Relaxed surfaces of CsLa12Zn6Ge5AsO13 (P2/m)

Miller indices refer to the conventional cell with roughly a = 7.2 Å, b = 4.1 Å, c = 51.4 Å, beta = 90.1°. A slab's termination, or an adsorbate's site, needn't be the most stable one. Unless it was free, the lattice is the bulk crystal's, which may come from another functional.

A (21-3) slab (8 As, 8 Cs, 40 Ge, 96 La, 104 O and 48 Zn atoms), relaxed in r2SCAN with the first 119 atoms held:
304
Lattice="10.9748 0 0 1.423 51.9524 0 0 0 28.0493" pbc="T T F"
Zn 3.899 23.634 12.032
Cs 1.519 26.599 11.996
Zn 10.114 29.564 11.961
O 9.298 1.315 12.191
O 7.02 4.732 12.204
La 10.917 13.302 12.219
O 5.45 34.479 12.158
La 9.371 42.995 12.21
Zn 8.568 15.742 12.3
Zn 7.027 45.443 12.295
Ge 7.808 29.74 12.442
O 2.269 50.265 12.398
La 4.611 5.375 12.493
O 3.859 20.591 12.455
La 5.459 32.122 12.532
La 3.094 35.146 12.505
Ge 2.301 7.897 12.607
O 10.919 10.938 12.586
Ge 11.726 37.591 12.593
O 9.376 40.629 12.581
La 7.109 2.474 12.655
Ge 6.216 15.809 12.745
Ge 4.677 45.484 12.747
O 4.547 3.043 12.779
O 8.567 12.77 12.758
La 3.868 18.236 12.83
La 1.532 21.278 12.834
O 7.022 42.455 12.751
La 2.31 47.863 12.816
As 10.158 23.672 12.922
O 3.082 32.781 12.856
La 11.049 51.006 12.921
Zn 10.919 7.971 13.045
Zn 9.374 37.666 13.036
La 8.565 10.405 13.121
La 7.023 40.098 13.116
O 1.52 18.916 13.185
O 10.976 48.519 13.22
Zn 7.761 23.816 13.303
Cs 5.446 26.806 13.339
Zn 3.132 29.797 13.375
O 10.891 5.093 13.458
O 9.372 34.697 13.493
La 3.87 13.515 13.562
Zn 1.519 15.946 13.642
La 2.328 43.207 13.557
Zn 10.948 45.641 13.633
La 10.819 2.607 13.758
O 7.811 20.832 13.822
As 11.709 29.94 13.756
La 9.361 32.334 13.845
La 7.025 35.377 13.848
La 8.583 5.749 13.862
Ge 6.215 8.129 13.931
O 3.871 11.158 13.927
Ge 4.677 37.804 13.933
O 2.326 40.842 13.92
O 6.345 50.57 13.899
La 3.784 51.138 14.023
O 1.517 12.983 14.097
Ge 10.141 16.022 14.085
La 5.434 21.49 14.146
O 10.949 42.674 14.092
Ge 8.592 45.715 14.071
La 7.799 18.466 14.173
Ge 3.085 23.872 14.236
O 7.034 33.022 14.223
La 6.282 48.237 14.185
O 8.624 3.348 14.281
Zn 3.866 8.17 14.383
Zn 2.325 37.871 14.378
O 0.172 0.345 14.487
La 1.521 10.617 14.468
O 5.443 19.134 14.521
La 10.951 40.31 14.459
O 3.873 48.881 14.474
Zn 6.994 29.979 14.647
Zn 0.779 24.049 14.717
Cs 9.374 27.014 14.682
O 2.33 34.894 14.843
O 6.178 1.73 14.877
O 3.9 5.147 14.89
La 7.797 13.717 14.905
La 6.251 43.41 14.896
Zn 5.448 16.157 14.986
Zn 3.907 45.858 14.981
O 0.739 21.006 15.141
Ge 4.688 30.155 15.128
O 10.124 50.68 15.083
La 1.491 5.79 15.179
La 2.339 32.537 15.218
La 10.949 35.561 15.191
La 3.989 2.889 15.341
Ge 10.156 8.312 15.293
O 7.799 11.353 15.272
Ge 8.606 38.006 15.279
O 6.256 41.044 15.267
O 5.447 13.185 15.444
Ge 3.096 16.224 15.431
O 3.902 42.87 15.437
Ge 1.557 45.899 15.433
O 1.427 3.458 15.465
La 0.748 18.651 15.516
La 9.387 21.693 15.519
O 10.937 33.196 15.542
La 10.165 48.278 15.502
As 7.038 24.087 15.608
La 7.929 51.421 15.606
Zn 7.799 8.386 15.731
Zn 6.254 38.081 15.722
La 5.445 10.82 15.807
La 3.903 40.513 15.802
O 9.375 19.331 15.871
O 7.856 48.934 15.906
Zn 4.641 24.231 15.989
Cs 2.326 27.221 16.025
O 7.771 5.508 16.144
Zn 10.987 30.212 16.061
O 6.252 35.112 16.179
La 10.001 12.61 8.409
Ge 4.996 15.15 8.38
Zn 7.311 15.242 8.453
Ge 9.564 22.807 8.472
O 3.113 20.003 8.663
Cs 4.177 25.649 8.674
O 10.137 10.396 8.776
La 3.064 17.733 8.92
O 7.969 12.05 9.027
La 0.903 20.699 9.014
La 7.932 9.748 9.312
Cs 8.832 26.674 9.256
O 0.946 18.414 9.426
Ge 10.643 29.692 9.435
Ge 5.688 7.416 9.53
Zn 0.66 15.396 9.495
Zn 7.602 23.396 9.547
Zn 1.887 29.25 9.548
Ge 4.063 36.978 9.587
La 3.061 12.938 9.731
O 8.563 34.079 9.738
La 1.381 42.531 9.748
O 1.23 0.881 9.792
Ge 7.409 45.112 9.838
Zn 9.719 45.218 9.837
O 10.074 4.288 9.877
Ge 9.262 15.396 9.897
O 5.57 49.929 9.915
La 7.852 4.938 9.991
La 8.521 31.834 10.009
La 6.362 34.778 10.006
O 0.647 12.456 10.064
La 10.108 2.033 10.16
O 6.837 20.109 10.233
La 4.647 20.888 10.189
O 1.437 40.337 10.189
O 7.694 2.739 10.299
O 2.927 10.748 10.257
La 6.941 17.886 10.339
As 2.304 23.133 10.253
O 10.275 42.001 10.301
La 5.439 47.609 10.251
La 3.39 50.697 10.345
Zn 3.529 7.515 10.432
O 6.364 32.486 10.408
Zn 1.913 37.281 10.414
La 0.729 10.006 10.48
Zn 10.795 23.455 10.493
O 4.587 18.421 10.564
La 10.228 39.704 10.617
Zn 4.722 15.536 10.823
Zn 3.095 45.276 10.81
O 3.389 48.263 10.775
La 7.001 13.075 10.895
La 2.891 2.315 11.049
O 2.926 4.635 11.016
Zn 6.069 29.316 10.96
As 3.753 29.365 10.989
Ge 9.39 7.696 11.148
Ge 7.893 37.409 11.118
La 5.448 42.836 11.056
La 0.712 5.331 11.21
O 10.93 20.424 11.194
O 1.358 34.248 11.186
La 10.13 34.998 11.195
Ge 11.676 45.326 11.238
O 7 10.698 11.299
Ge 2.3 15.548 11.34
La 1.418 32.018 11.315
O 4.672 12.628 11.442
O 3.041 42.396 11.374
La 10.937 18.041 11.505
La 8.575 21.041 11.475
Ge 6.212 23.641 11.473
Zn 5.45 37.542 11.537
Zn 6.93 7.733 11.644
O 10.095 32.565 11.644
O 5.326 40.652 11.575
O 9.186 50.202 11.59
La 6.88 50.759 11.578
O 0.806 2.908 11.715
La 9.309 47.898 11.697
La 4.629 10.217 11.78
La 3.156 39.917 11.764
O 3.257 0.027 11.867
O 8.605 18.652 11.886
O 6.946 48.443 11.92
La 0.696 13.923 16.244
La 10.243 43.649 16.265
La 7.685 3 16.407
O 4.767 21.277 16.409
Zn 7.932 46.089 16.369
O 9.479 13.216 16.463
Zn 9.365 16.275 16.48
As 8.607 30.156 16.489
La 6.214 32.764 16.518
La 3.894 35.776 16.526
La 5.436 6.11 16.6
O 0.771 11.468 16.591
O 10.165 41.183 16.578
O 3.28 51.07 16.595
Ge 3.045 8.535 16.693
La 2.416 21.796 16.658
Ge 1.547 38.257 16.682
O 7.843 43.129 16.698
La 11.687 51.543 16.697
La 4.7 18.816 16.816
O 2.51 19.587 16.787
Ge 5.516 46.112 16.786
Ge 6.922 16.423 16.902
O 3.9 33.405 16.854
La 3.202 48.707 16.908
O 5.485 3.717 16.962
La 9.399 11.045 17.003
O 8.05 0.767 17.09
Ge 11.03 24.507 17.087
La 7.855 40.738 17.102
O 11.742 49.261 17.066
Zn 0.643 8.603 17.246
Zn 8.737 24.454 17.224
Zn 10.097 38.262 17.203
O 0.814 5.584 17.448
La 4.577 14.058 17.43
Zn 3.857 30.356 17.411
O 3.086 2.071 17.516
O 10.239 35.37 17.458
Zn 1.955 16.521 17.621
O 8.392 21.316 17.58
La 3.097 43.804 17.599
La 9.403 6.108 17.689
O 4.524 11.763 17.725
La 7.892 35.871 17.704
O 7.007 51.144 17.662
La 0.88 3.259 17.789
O 9.545 3.816 17.778
O 2.395 13.505 17.83
O 7.992 33.629 17.827
O 11.897 43.034 17.765
Zn 11.802 46.24 17.831
Ge 1.478 30.65 17.929
La 10.223 32.925 17.854
La 8.438 19.007 18.011
La 6.277 21.951 18.048
O 3.211 41.325 18.005
Ge 7.205 8.662 18.138
Ge 5.582 38.408 18.127
Cs 5.962 27.334 18.209
La 7.095 48.707 18.174
Zn 4.872 8.804 18.301
La 2.35 11.274 18.315
O 6.224 19.737 18.346
La 11.762 40.863 18.302
Ge 9.366 46.294 18.316
O 4.89 49.436 18.333
La 4.919 51.737 18.334
Ge 10.776 16.898 18.413
Zn 1.947 24.537 18.418
Zn 7.34 30.563 18.435
As 4.211 24.248 18.472
Zn 3.211 38.431 18.494
O 4.362 5.726 18.619
O 2.923 35.401 18.602
La 7.007 44.034 18.708
Zn 4.345 46.468 18.94
La 4.368 3.317 19.045
La 2.947 33.122 19.039
O 6.959 41.743 19.009
O 11.078 51.279 19.011
La 2.304 6.395 19.12
La 11.777 36.099 19.097
La 7.265 0.059 19.171
O 4.815 43.397 19.173
La 10.908 49.068 19.343
Cs 10.586 28.009 19.408
As 5.302 30.942 19.363
O 11.731 33.848 19.378
O 2.167 4.097 19.463
Zn 9.101 8.913 19.55
O 8.699 49.769 19.493
O 5.16 1.213 19.574
Zn 7.532 38.56 19.56
Ge 9.841 38.639 19.648
La 4.893 41.209 19.604
Ge 0.429 8.983 19.677
Ge 2.2 46.84 19.761

A (21-3) slab (8 As, 8 Cs, 40 Ge, 96 La, 104 O and 48 Zn atoms), relaxed in r2SCAN with the first 135 atoms held:
304
Lattice="10.9748 0 0 1.423 51.9524 0 0 0 29.364" pbc="T T F"
Ge 7.808 29.74 12.442
O 2.269 50.265 12.398
La 4.611 5.375 12.493
O 3.859 20.591 12.455
La 5.459 32.122 12.532
La 3.094 35.146 12.505
Ge 2.301 7.897 12.607
O 10.919 10.938 12.586
Ge 11.726 37.591 12.593
O 9.376 40.629 12.581
La 7.109 2.474 12.655
Ge 6.216 15.809 12.745
Ge 4.677 45.484 12.747
O 4.547 3.043 12.779
O 8.567 12.77 12.758
La 3.868 18.236 12.83
La 1.532 21.278 12.834
O 7.022 42.455 12.751
La 2.31 47.863 12.816
As 10.158 23.672 12.922
O 3.082 32.781 12.856
La 11.049 51.006 12.921
Zn 10.919 7.971 13.045
Zn 9.374 37.666 13.036
La 8.565 10.405 13.121
La 7.023 40.098 13.116
O 1.52 18.916 13.185
O 10.976 48.519 13.22
Zn 7.761 23.816 13.303
Cs 5.446 26.806 13.339
Zn 3.132 29.797 13.375
O 10.891 5.093 13.458
O 9.372 34.697 13.493
La 3.87 13.515 13.562
Zn 1.519 15.946 13.642
La 2.328 43.207 13.557
Zn 10.948 45.641 13.633
La 10.819 2.607 13.758
O 7.811 20.832 13.822
As 11.709 29.94 13.756
La 9.361 32.334 13.845
La 7.025 35.377 13.848
La 8.583 5.749 13.862
Ge 6.215 8.129 13.931
O 3.871 11.158 13.927
Ge 4.677 37.804 13.933
O 2.326 40.842 13.92
O 6.345 50.57 13.899
La 3.784 51.138 14.023
O 1.517 12.983 14.097
Ge 10.141 16.022 14.085
La 5.434 21.49 14.146
O 10.949 42.674 14.092
Ge 8.592 45.715 14.071
La 7.799 18.466 14.173
Ge 3.085 23.872 14.236
O 7.034 33.022 14.223
La 6.282 48.237 14.185
O 8.624 3.348 14.281
Zn 3.866 8.17 14.383
Zn 2.325 37.871 14.378
O 0.172 0.345 14.487
La 1.521 10.617 14.468
O 5.443 19.134 14.521
La 10.951 40.31 14.459
O 3.873 48.881 14.474
Zn 6.994 29.979 14.647
Zn 0.779 24.049 14.717
Cs 9.374 27.014 14.682
O 2.33 34.894 14.843
O 6.178 1.73 14.877
O 3.9 5.147 14.89
La 7.797 13.717 14.905
La 6.251 43.41 14.896
Zn 5.448 16.157 14.986
Zn 3.907 45.858 14.981
O 0.739 21.006 15.141
Ge 4.688 30.155 15.128
O 10.124 50.68 15.083
La 1.491 5.79 15.179
La 2.339 32.537 15.218
La 10.949 35.561 15.191
La 3.989 2.889 15.341
Ge 10.156 8.312 15.293
O 7.799 11.353 15.272
Ge 8.606 38.006 15.279
O 6.256 41.044 15.267
O 5.447 13.185 15.444
Ge 3.096 16.224 15.431
O 3.902 42.87 15.437
Ge 1.557 45.899 15.433
O 1.427 3.458 15.465
La 0.748 18.651 15.516
La 9.387 21.693 15.519
O 10.937 33.196 15.542
La 10.165 48.278 15.502
As 7.038 24.087 15.608
La 7.929 51.421 15.606
Zn 7.799 8.386 15.731
Zn 6.254 38.081 15.722
La 5.445 10.82 15.807
La 3.903 40.513 15.802
O 9.375 19.331 15.871
O 7.856 48.934 15.906
Zn 4.641 24.231 15.989
Cs 2.326 27.221 16.025
O 7.771 5.508 16.144
Zn 10.987 30.212 16.061
La 0.75 13.93 16.248
O 6.252 35.112 16.179
La 10.183 43.622 16.243
Zn 9.374 16.361 16.328
Zn 7.828 46.056 16.319
La 7.699 3.022 16.443
As 8.589 30.355 16.442
La 5.463 6.164 16.548
O 4.691 21.247 16.508
La 6.241 32.749 16.53
La 3.905 35.792 16.534
Ge 3.095 8.544 16.617
O 0.751 11.573 16.613
Ge 1.557 38.219 16.619
O 10.181 41.257 16.606
O 3.225 50.985 16.585
La 11.639 51.553 16.709
O 9.372 13.398 16.783
Ge 7.021 16.437 16.771
La 2.314 21.905 16.832
O 7.829 43.089 16.778
Ge 5.472 46.13 16.757
La 4.679 18.881 16.859
Ge 10.94 24.287 16.922
O 3.914 33.437 16.909
La 3.162 48.652 16.871
O 5.504 3.763 16.966
La 10.011 12.629 8.422
Ge 5.002 15.154 8.385
Ge 9.605 22.977 8.4
Cs 4.438 25.157 8.368
Zn 7.317 15.243 8.45
O 3.095 19.998 8.663
O 10.138 10.407 8.782
La 3.052 17.718 8.919
O 7.967 12.057 9.028
La 0.882 20.687 8.997
La 7.937 9.762 9.307
Zn 0.687 15.368 9.444
O 0.929 18.411 9.407
Ge 5.692 7.407 9.536
Zn 7.624 23.359 9.529
La 3.045 12.955 9.733
Ge 7.311 45.015 9.716
O 1.212 0.875 9.802
Zn 9.614 45.104 9.832
O 10.072 4.283 9.887
Ge 9.277 15.41 9.874
Cs 8.638 26.69 9.862
O 5.579 49.921 9.919
La 7.862 4.965 10.022
O 0.635 12.47 10.094
La 10.104 2.034 10.186
O 6.839 20.104 10.232
La 4.642 20.863 10.192
As 2.271 23.124 10.198
O 7.693 2.755 10.338
O 2.927 10.757 10.254
La 6.94 17.874 10.339
La 5.443 47.609 10.27
La 3.394 50.697 10.345
Zn 3.533 7.522 10.433
La 0.727 10.025 10.487
Zn 10.747 23.484 10.482
O 4.583 18.42 10.559
Zn 4.716 15.536 10.828
O 3.404 48.271 10.78
La 6.995 13.084 10.888
As 3.617 29.602 10.899
O 2.925 4.628 11.017
O 1.568 34.276 10.966
Ge 7.998 37.114 11.003
La 2.891 2.317 11.051
Ge 9.395 7.698 11.144
Zn 5.912 29.358 11.082
La 5.397 42.732 11.054
Zn 2.891 45.218 11.066
La 0.714 5.336 11.214
O 10.924 20.424 11.172
Ge 11.527 45.339 11.223
O 7 10.699 11.3
Ge 2.293 15.556 11.346
La 1.53 32.049 11.295
O 4.672 12.632 11.446
La 10.34 35.016 11.366
La 10.943 18.036 11.493
La 8.571 21.031 11.485
Ge 6.199 23.645 11.462
O 5.338 40.5 11.531
Zn 6.935 7.743 11.646
Cs 1.562 26.535 11.649
O 3.229 42.253 11.634
O 9.195 50.201 11.579
La 6.887 50.754 11.576
O 0.805 2.906 11.713
Zn 5.813 37.482 11.737
La 9.333 47.892 11.687
La 4.628 10.227 11.773
O 10.414 32.713 11.8
O 3.262 0.023 11.864
O 8.613 18.648 11.88
La 3.156 39.948 11.936
O 6.952 48.435 11.917
Zn 3.837 23.647 11.952
Zn 10.089 29.58 12.051
Zn 7.101 45.391 12.149
Zn 8.599 15.744 12.243
O 9.297 1.315 12.253
O 7.041 4.784 12.269
La 10.899 13.333 12.264
La 9.371 42.843 12.279
O 5.325 34.371 12.472
O 2.448 19.655 16.887
O 8.027 0.76 17.111
La 9.377 11.184 17.085
Zn 10.148 38.273 17.124
La 7.85 40.697 17.097
O 11.706 49.243 17.095
Zn 0.672 8.636 17.214
Zn 8.668 24.501 17.274
O 0.821 5.593 17.447
La 4.617 14.08 17.43
Zn 3.965 30.384 17.425
O 3.088 2.052 17.5
O 10.153 35.389 17.483
Zn 1.969 16.541 17.629
O 8.339 21.311 17.559
La 3.144 43.807 17.587
La 9.415 6.136 17.677
O 4.543 11.774 17.73
Zn 11.813 46.288 17.717
O 6.968 51.122 17.651
La 0.886 3.274 17.789
O 9.553 3.827 17.785
O 2.435 13.528 17.833
Ge 1.6 30.433 17.839
La 10.187 32.99 17.878
La 7.81 35.975 17.864
O 3.102 41.404 17.917
La 8.411 19.009 18
Ge 5.472 38.484 18.016
Ge 7.22 8.689 18.141
La 6.244 21.971 18.071
O 11.748 43.331 18.063
O 7.841 33.618 18.177
Ge 9.353 46.33 18.219
La 7.059 48.693 18.15
Zn 4.882 8.809 18.298
La 2.375 11.296 18.311
Zn 1.861 24.657 18.275
Cs 6.076 27.495 18.303
O 4.848 49.399 18.346
La 4.882 51.711 18.313
Ge 10.756 16.917 18.353
O 6.207 19.748 18.396
As 4.138 24.336 18.447
Zn 3.053 38.489 18.541
La 11.755 40.946 18.474
O 4.369 5.756 18.584
O 3.193 35.609 18.804
Zn 7.983 30.602 18.851
La 7.049 44.006 18.877
Zn 4.242 46.508 18.931
La 4.379 3.331 19.019
La 11.818 36.131 19.035
O 11.055 51.273 19.026
La 2.33 6.419 19.094
O 0.942 33.916 19.143
O 4.848 43.279 19.105
La 7.221 0.042 19.179
As 5.513 30.964 19.152
La 3.145 33.126 19.191
O 7.139 41.561 19.277
La 10.885 49.064 19.343
O 2.194 4.106 19.445
Zn 9.133 8.923 19.532
Ge 9.491 38.626 19.503
O 8.675 49.745 19.477
O 5.138 1.2 19.561
Ge 0.461 9.013 19.647
La 4.726 41.084 19.622
Cs 10.467 27.348 19.767
Zn 11.214 30.663 19.793
Ge 2.082 46.624 19.826
O 6.838 35.627 19.942
Zn 7.112 38.631 19.857
La 10.815 44.272 20.055
O 10.782 41.975 20.335
La 6.89 33.332 20.365
La 4.717 36.292 20.451
O 8.613 43.626 20.583
O 4.678 34.04 20.71
Ge 9.22 31.149 20.879
Zn 11.453 38.785 20.927
La 8.744 41.408 20.944
Ge 2.791 38.897 20.981

A (21-1) slab (8 As, 8 Cs, 40 Ge, 96 La, 104 O and 48 Zn atoms), relaxed in r2SCAN with the first 149 atoms held:
304
Lattice="10.9748 0 0 -3.3118 51.4039 0 0 0 30.2417" pbc="T T F"
La 2.29 34.304 12.451
La 6.99 12.724 12.596
O 2.299 31.923 12.577
O -2.466 49.262 12.564
O 9.298 0.866 12.672
O 6.991 10.342 12.713
La 4.652 20.521 12.683
Zn 2.259 28.853 12.681
La -2.425 46.83 12.73
O 4.64 18.135 12.786
Ge -0.058 36.709 12.789
Zn 6.986 7.322 12.854
Zn 4.639 15.134 12.93
O 7.02 4.263 13.042
As 2.303 22.892 13.022
La -2.407 42.122 12.98
O 4.637 12.139 13.073
O -2.409 39.732 13.093
La 4.641 9.748 13.195
Ge -0.047 28.978 13.178
Zn 8.565 36.729 13.238
O 6.241 47.441 13.2
La 6.314 49.945 13.162
La 7.109 1.971 13.256
Zn 6.214 44.535 13.31
O 4.547 2.523 13.438
La 4.611 4.873 13.397
Ge 2.286 15.163 13.378
Zn -0.094 22.996 13.415
O 8.57 33.72 13.39
La 8.579 31.337 13.517
O 6.214 41.537 13.456
O -0.044 19.974 13.619
La 6.216 39.147 13.574
La -0.056 17.584 13.722
Ge 2.301 7.369 13.774
Cs 8.566 25.966 13.764
La 6.214 34.348 13.805
Ge 3.857 44.563 13.753
O 6.202 31.958 13.908
La -0.058 12.785 13.953
La 8.554 20.595 14.01
O -0.056 10.395 14.071
O 8.563 18.212 14.137
Zn 6.252 28.937 14.112
Ge 3.871 36.769 14.149
La 1.547 47.059 14.13
O 1.611 49.409 14.089
Zn -0.056 7.397 14.218
O -0.083 4.492 14.327
Zn 8.568 15.203 14.289
Ge 6.205 22.954 14.349
La 1.517 42.184 14.333
La -0.951 49.961 14.272
La 10.819 1.988 14.365
O 8.567 12.2 14.434
La 8.565 9.81 14.547
As 3.854 29.04 14.505
O 1.521 39.793 14.454
O -0.862 47.669 14.485
Zn 1.519 36.798 14.597
Ge 6.216 15.223 14.738
O 1.517 33.797 14.741
Zn -0.828 44.61 14.673
La 8.583 5.102 14.797
Zn 3.899 23.08 14.846
La 1.506 31.411 14.844
O -0.833 41.59 14.814
O 3.859 20.009 14.95
La -0.832 39.208 14.931
O -3.14 51.066 14.855
O 8.624 2.67 14.963
Ge 6.215 7.461 15.115
La 3.868 17.628 15.076
Cs 1.519 26.032 15.121
Ge 7.797 44.603 15.127
La -0.83 34.436 15.166
La 3.87 12.856 15.311
O -0.821 32.055 15.292
O 5.389 49.394 15.279
O 6.178 0.998 15.387
O 3.871 10.474 15.427
La 1.532 20.653 15.398
Zn -0.861 28.985 15.395
La 5.43 46.962 15.444
O 1.52 18.267 15.5
Ge 7.797 36.841 15.504
Zn 3.866 7.454 15.569
Zn 1.519 15.266 15.645
As -0.817 23.025 15.736
La 5.448 42.254 15.694
O 3.9 4.395 15.757
O 1.517 12.271 15.788
O 5.446 39.864 15.808
La 1.521 9.88 15.909
Ge 7.808 29.11 15.893
O 3.121 47.573 15.915
La 3.194 50.077 15.876
La 3.989 2.103 15.97
Zn 5.445 36.861 15.953
Zn 3.094 44.667 16.024
La 1.491 5.005 16.111
Ge -0.834 15.295 16.093
Zn 7.761 23.128 16.129
O 5.45 33.852 16.105
O 1.427 2.655 16.153
La 5.459 31.469 16.231
O 3.094 41.669 16.171
O 7.811 20.106 16.334
La 3.096 39.279 16.289
La 7.799 17.717 16.436
Ge 10.156 7.501 16.488
Cs 5.446 26.098 16.478
La 3.094 34.48 16.52
Ge 0.737 44.695 16.468
O 3.082 32.09 16.623
La 7.797 12.917 16.667
La 5.434 20.727 16.725
O 7.799 10.528 16.786
Zn 3.132 29.069 16.827
La -1.573 47.191 16.845
O -1.509 49.541 16.804
Zn 7.799 7.529 16.932
O 5.443 18.344 16.851
Ge 0.752 36.901 16.864
O 7.771 4.624 17.042
Zn 5.448 15.335 17.003
La -1.603 42.316 17.047
La 6.904 50.093 16.986
La 7.699 2.12 17.08
O 5.447 12.332 17.148
Ge 3.085 23.086 17.064
As 0.734 29.172 17.22
O -1.599 39.925 17.168
O 6.992 47.801 17.199
La 5.445 9.942 17.262
Zn -1.601 36.93 17.312
Zn 7.027 44.742 17.388
La 5.463 5.234 17.512
Ge 3.096 15.355 17.452
O -1.603 33.929 17.456
O 7.022 41.722 17.529
Zn 0.779 23.212 17.561
La -1.614 31.543 17.559
La 7.023 39.34 17.646
O 4.715 51.198 17.57
O 5.504 2.802 17.678
O 0.739 20.141 17.664
La 0.748 17.76 17.791
O 6.201 19.674 8.418
La 6.061 17.426 8.51
Ge 1.749 22.705 8.454
Cs 7.553 24.87 8.677
La 3.983 20.415 8.825
Ge 1.061 14.927 8.97
O 4.026 18.106 8.994
Zn 3.373 14.846 9.072
Ge 2.62 44.371 9.326
Zn 4.922 44.395 9.463
Zn -0.225 22.981 9.62
La -0.887 17.341 9.866
La 10.099 12.523 10.025
O -1.015 19.585 9.954
La 7.775 20.357 10.03
Zn 7.697 14.911 10.114
O 7.67 17.886 10.105
O 0.849 49.193 10.067
O 1.233 0.688 10.243
O 10.13 10.252 10.227
Cs 0.786 26.308 10.227
La 0.711 46.858 10.165
As 5.399 22.632 10.271
La 0.713 41.917 10.423
Ge 5.321 14.98 10.514
O 7.967 11.972 10.621
Zn 2.88 22.983 10.588
O 0.757 39.648 10.601
La -1.339 49.915 10.569
La 10.106 1.799 10.728
O 10.078 4.068 10.685
Ge 5.722 7.219 10.717
La 7.927 9.636 10.664
Zn -1.822 44.393 10.709
O -1.333 47.458 10.742
O 7.697 2.484 10.942
La 7.853 4.709 10.868
Ge 6.816 44.48 10.892
La 3.061 17.466 11.027
O 3.047 19.872 10.958
O -1.404 41.355 11.021
Ge 7.185 36.875 11.133
La -1.444 39.014 11.065
La 0.69 20.429 11.306
La 3.01 12.598 11.423
Zn 0.798 15.032 11.444
O 0.735 18.004 11.474
La 2.892 1.984 11.642
Zn 3.54 7.223 11.572
Ge 9.322 22.996 11.56
As 6.72 29.051 11.64
La 4.601 46.986 11.594
O 2.913 10.381 11.714
O 4.467 49.286 11.741
O 2.928 4.289 11.849
O 0.664 12.147 11.774
Zn 9.017 28.751 11.801
La 4.599 41.998 11.78
Zn 2.395 44.473 11.782
La 2.156 49.842 11.801
La 0.705 9.664 11.877
Zn 5.009 36.654 11.941
O 2.229 47.501 11.895
Ge 9.345 15.119 11.961
La 0.715 4.965 12.118
Zn 6.966 22.974 12.065
Cs 4.678 25.897 12.055
O 4.484 39.793 12.111
O 2.251 41.546 12.154
O -0.05 51.02 12.219
Ge 9.396 7.33 12.297
O 7.019 19.863 12.258
La 4.529 31.385 12.31
O 4.465 33.648 12.328
La 2.28 39.058 12.261
Ge -0.003 44.491 12.342
O 0.808 2.5 12.367
La 6.968 17.48 12.422
La 7.045 34.562 17.827
Ge 3.04 7.574 17.899
O 9.547 18.41 17.912
La 9.478 20.675 17.934
Ge 4.617 44.736 17.944
O 2.23 49.564 17.874
O 3.088 1.044 18.022
La 0.757 13.007 17.982
O 6.99 32.206 17.982
O 0.786 10.519 18.088
O 9.528 12.272 18.131
La 2.323 47.099 18.124
Zn 7.076 29.085 18.19
O 0.809 4.563 18.346
Zn 9.016 15.419 18.304
Ge 4.658 36.948 18.284
La 0.882 2.222 18.441
Zn 4.995 23.295 18.433
La 2.332 42.405 18.363
O 0.11 47.775 18.392
O 9.546 2.778 18.501
Zn 0.643 7.591 18.459
La 9.414 10.066 18.462
O 2.375 39.923 18.467
O 0.124 41.684 18.528
La 9.411 5.078 18.648
As 7.273 22.922 18.576
Ge 4.717 29.132 18.618
La 0.146 50.08 18.6
Zn -0.502 44.842 18.67
Cs 9.184 26.082 18.819
O 2.321 34.066 18.769
Zn 2.234 37.024 18.808
La 0.028 39.468 18.819
La 2.355 31.622 18.935
Ge 6.834 15.183 19.098
O 4.442 10.709 19.22
La 4.483 13.049 19.178
La -0.018 34.584 19.216
Ge 7.197 7.584 19.349
O 0.007 32.208 19.268
O 6.316 49.581 19.3
La 6.16 47.356 19.374
O 4.371 4.606 19.5
Zn 4.86 7.671 19.532
Ge -2.684 44.846 19.524
La 3.907 50.266 19.514
O 2.282 12.417 19.64
Zn 0.138 29.128 19.631
O 6.044 40.096 19.621
La 6.087 42.431 19.577
O 3.936 47.996 19.556
La 4.377 2.15 19.673
Ge -2.257 37.097 19.744
La 2.324 10.147 19.819
As 8.621 29.492 19.958
O 3.882 41.818 20.013
O 1.805 51.376 19.998
La 2.326 5.206 20.077
O 6.343 34.182 20.149
Zn 6.349 37.148 20.05
O 2.189 2.871 20.174
La 6.251 31.662 20.232
La 3.911 39.549 20.211
Cs 2.584 25.72 20.253
O 4.062 32.466 20.296
La 3.932 34.69 20.38
Zn 3.346 29.06 20.571
Zn 9.09 7.669 20.779
Ge 0.417 7.693 20.914
O -0.988 33.956 21.24
Zn -0.308 37.218 21.188
Ge 2.005 37.139 21.282
La -0.939 31.631 21.415
Ge 1.364 29.442 21.708
La 7.96 34.613 21.748
O 7.813 32.393 21.838
